Relaxed structures from a DFT study of SnCl4 adsorbed on a free monolayer of MoS2

They can include metastable forms and reference structures, such as a clean host or a free molecule. Learned potentials proposed many of the starting structures, and made any amorphous part.

A slab (Cl4Mo16S32Sn), relaxed in r2SCAN+rVV10 with the first atom held:
53
Lattice="12.6927 0 0 -6.3464 10.9922 0 0 0 24" pbc="T T F"
S 1.587 0.916 5
S 4.758 0.915 4.997
S 7.933 0.913 4.994
S 11.108 0.915 4.996
S 0.002 3.665 5.001
S 3.172 3.665 5.001
S 6.344 3.665 4.994
S 9.522 3.665 4.993
S -1.585 6.413 5
S 1.587 6.412 5.003
S 4.758 6.413 5
S 7.933 6.414 4.995
S -3.173 9.161 5
S 0 9.159 5.001
S 3.174 9.159 5.001
S 6.347 9.161 4.999
Mo 6.348 1.833 6.548
Mo 9.519 1.833 6.548
Mo 7.933 4.579 6.547
Mo 0 1.832 6.555
Mo 3.174 1.832 6.555
Mo -1.586 4.58 6.554
Mo 1.587 4.58 6.558
Mo 4.76 4.58 6.554
Mo -3.173 7.328 6.553
Mo 0 7.329 6.557
Mo 3.174 7.329 6.558
Mo 6.347 7.328 6.553
Mo -4.76 10.077 6.556
Mo -1.586 10.077 6.555
Mo 1.587 10.076 6.555
Mo 4.76 10.077 6.555
S 1.587 0.918 8.11
S 4.765 0.919 8.106
S 7.933 0.919 8.106
S 11.101 0.919 8.105
S -0.001 3.663 8.112
S 3.175 3.663 8.112
S 6.349 3.664 8.105
S 9.518 3.663 8.105
S -1.588 6.412 8.111
S 1.587 6.413 8.113
S 4.762 6.412 8.112
S 7.933 6.406 8.103
S -3.172 9.159 8.109
S 0 9.162 8.112
S 3.174 9.162 8.112
S 6.345 9.159 8.109
Cl 3.476 0.117 11.347
Cl 12.41 0.159 11.341
Cl 7.908 7.876 11.345
Sn -4.763 10.046 12.099
Cl -4.769 10.046 14.396

A slab (Cl4Mo16S32Sn), relaxed in r2SCAN+rVV10 with the first atom held:
53
Lattice="12.6927 0 0 -6.3464 10.9922 0 0 0 24" pbc="T T F"
S 1.587 0.916 5
S 4.763 0.915 4.997
S 7.937 0.915 4.998
S 11.112 0.916 5.001
S 0.003 3.663 5.007
S 3.175 3.665 5
S 6.35 3.664 4.998
S 9.525 3.665 5
S -1.584 6.409 5
S 1.591 6.409 5
S 4.764 6.412 5
S 7.936 6.412 5
S -3.17 9.159 4.998
S 0.004 9.159 4.997
S 3.177 9.159 4.998
S 6.35 9.159 5
Mo 0.003 1.83 6.561
Mo 3.177 1.831 6.552
Mo 6.35 1.831 6.553
Mo 9.523 1.831 6.553
Mo -1.584 4.58 6.561
Mo 1.591 4.58 6.56
Mo 4.763 4.579 6.554
Mo 7.936 4.579 6.554
Mo -3.17 7.328 6.554
Mo 0.003 7.328 6.552
Mo 3.177 7.328 6.554
Mo 6.35 7.327 6.556
Mo -4.756 10.075 6.554
Mo -1.583 10.075 6.553
Mo 1.59 10.075 6.553
Mo 4.763 10.075 6.555
S 1.594 0.913 8.109
S 4.763 0.915 8.108
S 7.936 0.915 8.109
S 11.106 0.913 8.111
S 0.004 3.664 8.118
S 3.18 3.661 8.109
S 6.35 3.663 8.109
S 9.519 3.661 8.11
S -1.583 6.416 8.109
S 1.59 6.416 8.109
S 4.762 6.411 8.111
S 7.937 6.411 8.111
S -3.169 9.16 8.109
S 0.003 9.16 8.108
S 3.176 9.16 8.11
S 6.35 9.16 8.111
Cl 0.039 1.497 11.373
Cl -1.862 4.746 11.374
Cl 1.902 4.768 11.382
Sn 0.025 3.669 12.119
Cl 0.02 3.664 14.416

A slab (Cl4Mo16S32Sn), relaxed in r2SCAN+rVV10 with the first atom held:
53
Lattice="12.6927 0 0 -6.3464 10.9922 0 0 0 24" pbc="T T F"
S 1.587 0.916 5
S 4.758 0.915 4.994
S 7.933 0.913 4.991
S 11.109 0.915 4.994
S 0.002 3.662 4.994
S 3.172 3.662 4.994
S 6.346 3.663 4.989
S 9.52 3.664 4.989
S -1.584 6.413 4.991
S 1.587 6.411 4.996
S 4.758 6.413 4.991
S 7.933 6.412 4.988
S -3.173 9.162 4.994
S 0 9.16 4.996
S 3.174 9.16 4.996
S 6.348 9.162 4.994
Mo 6.348 1.832 6.545
Mo 9.519 1.832 6.545
Mo -1.587 4.58 6.545
Mo 4.761 4.58 6.545
Mo 7.934 4.58 6.544
Mo -3.173 7.327 6.544
Mo 6.347 7.327 6.545
Mo -0.001 1.832 6.553
Mo 3.175 1.833 6.553
Mo 1.587 4.579 6.551
Mo 0 7.328 6.55
Mo 3.174 7.328 6.55
Mo -4.759 10.075 6.553
Mo -1.587 10.076 6.551
Mo 1.587 10.076 6.55
Mo 4.761 10.076 6.551
S 1.587 0.916 8.11
S 4.765 0.918 8.104
S 7.934 0.918 8.103
S 11.101 0.918 8.104
S -0.004 3.667 8.104
S 3.179 3.667 8.104
S 6.348 3.664 8.101
S 9.519 3.664 8.1
S -1.588 6.411 8.102
S 1.587 6.411 8.107
S 4.762 6.411 8.102
S 7.933 6.41 8.1
S -3.172 9.154 8.103
S 0 9.16 8.107
S 3.174 9.16 8.107
S 6.346 9.154 8.103
Cl 1.582 3.074 11.371
Cl -2.873 10.811 11.368
Cl 6.055 10.801 11.364
Sn 1.587 0.899 12.109
Cl 1.585 0.892 14.406
